Relaxed surfaces of Y3GaO6 (Cmc21)

Miller indices refer to the conventional cell with roughly a = 8.8 Å, b = 11.1 Å, c = 5.4 Å. A slab's termination, or an adsorbate's site, needn't be the most stable one. Unless it was free, the lattice is the bulk crystal's, which may come from another functional.

A (110) slab (6 Ga, 36 O and 18 Y atoms), relaxed in r2SCAN with the first 26 atoms held:
60
Lattice="5.3926 0 0 0 7.0889 0 0 0 35.4671" pbc="T T F"
O 4.01 1.178 13.539
Y 5.145 6.318 13.67
O 4.19 3.985 13.999
O 1.494 4.689 14.559
Y 2.449 2.357 14.887
O 1.314 0.407 15.019
Ga 2.272 6.015 15.615
O 4.091 6.196 15.76
Y 5.145 4.187 16.346
O 3.917 2.325 16.51
O 1.221 2.612 16.739
Y 0.003 0.7 17.028
O 1.314 5.765 17.192
O 4.01 4.495 18.275
Y 2.699 2.471 18.439
O 3.917 0.559 18.728
O 1.221 0.846 18.957
Y 2.449 6.073 19.122
O 1.395 4.064 19.707
Ga 4.968 4.246 19.852
O 4.01 2.764 20.448
Y 5.145 0.815 20.58
O 4.19 5.571 20.908
O 1.494 6.275 21.469
Y 2.449 3.943 21.797
O 1.314 1.993 21.928
O 1.523 2.854 7.832
Y 2.27 0.831 8.105
O 1.4 5.984 8.067
Ga 2.222 4.414 8.564
O 4.012 4.54 8.894
O 3.944 0.82 9.365
Y 5.19 2.744 9.495
O 1.19 1.006 9.924
Y 5.364 6.163 10.019
O 1.285 4.248 10.254
O 4.009 2.881 11.39
Y 2.696 0.883 11.551
O 3.923 6.092 11.762
O 1.222 6.349 12.059
Y 2.447 4.502 12.167
O 1.401 2.478 12.782
Ga 4.978 2.658 12.96
Ga 2.281 0.514 22.507
O 4.098 0.694 22.685
Y 5.143 5.759 23.3
O 3.918 3.912 23.408
O 1.226 4.168 23.705
Y 0 2.289 23.916
O 1.312 0.291 24.077
O 3.982 6.012 25.213
Y 2.667 4.098 25.448
O 3.886 2.166 25.543
Y 2.494 0.428 25.972
O 1.248 2.351 26.102
O 1.316 5.721 26.573
Ga 4.918 5.847 26.903
Y 4.966 2.341 27.362
O 4.096 4.277 27.4
O 4.219 0.318 27.635
